Relaxed point defects in Hf6ScTiN10 (Cm)

Each is one defect in a periodic cell, named by the atoms that it adds and removes. Nearby atoms may have rearranged, and its site needn't be the most stable one. Unless it was free, the lattice is the bulk crystal's, which may come from another functional.

One interstitial He atom (HeHf30N50Sc5Ti5), relaxed in r2SCAN with the lattice free:
91
Lattice="-5.1687 -7.6925 0.0039 5.1687 -7.6925 -0.0039 -4.843 0 13.1339" pbc="T T T"
N 0.048 -13.857 0.03
N 0.048 -4.605 0.03
N 0.075 -10.779 0.073
N 0.075 -7.683 0.073
N 0.129 -1.538 0.181
Hf -1.267 -9.231 0.749
Hf -1.305 -12.293 0.773
Hf 3.843 -7.664 0.781
Hf -1.305 -6.169 0.773
Hf -1.325 -3.106 0.785
N -2.79 -10.796 1.237
N -2.79 -7.666 1.237
N 2.379 -9.231 1.258
N 2.373 -6.161 1.27
N -2.795 -4.608 1.274
Hf -3.975 -9.231 2.162
Hf 1.232 -10.779 2.548
Hf 1.232 -7.683 2.548
Hf -3.917 -6.177 2.578
Hf 1.252 -4.593 2.574
N -0.281 -12.312 2.662
N -0.291 -9.231 2.656
N -5.485 -7.669 2.669
N -0.281 -6.15 2.662
N -0.317 -3.1 2.665
N -2.823 -10.837 3.972
He -4.319 -9.231 3.966
N 2.3 -9.231 3.956
N -2.823 -7.625 3.972
N 2.308 -6.168 3.965
N -2.86 -4.602 3.969
Hf -1.367 -12.312 4.438
Hf -1.432 -9.231 4.4
Hf -1.367 -6.149 4.438
Hf -6.579 -7.688 4.465
Hf -1.41 -3.081 4.461
N -0.191 -10.768 5.406
N -0.191 -7.694 5.406
N -5.352 -6.164 5.429
N -0.183 -4.605 5.425
N -5.451 -9.231 5.548
Sc -3.835 -10.79 5.923
Sc 1.305 -9.231 5.889
Sc -3.835 -7.672 5.923
Sc 1.335 -6.157 5.906
Sc -3.834 -4.612 5.909
N -2.451 -9.231 6.647
N -2.462 -15.378 6.668
N -2.444 -12.309 6.671
N -2.444 -6.153 6.671
N -2.462 -3.084 6.668
Ti -1.091 -10.771 7.325
Ti -6.266 -9.231 7.339
Ti -1.091 -7.691 7.325
Ti -6.256 -6.144 7.349
Ti -1.088 -4.625 7.345
N 0.267 -9.231 7.937
N 0.272 -6.154 7.944
N -4.897 -4.615 7.948
N -4.9 -10.776 7.971
N -4.9 -7.686 7.971
Hf -3.548 -12.312 8.744
Hf -3.559 -9.231 8.735
Hf 1.617 -7.699 8.725
Hf -3.548 -6.15 8.744
Hf -3.552 -3.071 8.729
N -2.02 -10.769 9.151
N -7.21 -9.231 9.189
N -2.02 -7.693 9.151
N -7.185 -6.156 9.166
N -2.016 -4.614 9.162
N -4.552 -12.309 10.549
Hf -6.064 -10.77 10.502
N -4.552 -9.231 10.547
Hf -0.933 -9.231 10.488
Hf -6.064 -7.692 10.502
N 0.609 -7.709 10.542
N -4.552 -6.153 10.549
Hf -0.9 -6.161 10.541
Hf -6.069 -4.608 10.545
N -4.56 -3.06 10.546
N -1.968 -10.765 11.847
N -1.968 -7.697 11.847
N -1.984 -4.609 11.849
N -7.149 -9.231 11.856
N -7.153 -6.16 11.853
Hf -3.472 -12.291 12.397
Hf -3.452 -9.231 12.401
Hf -8.614 -7.667 12.361
Hf -3.472 -6.171 12.397
Hf -3.446 -3.102 12.357
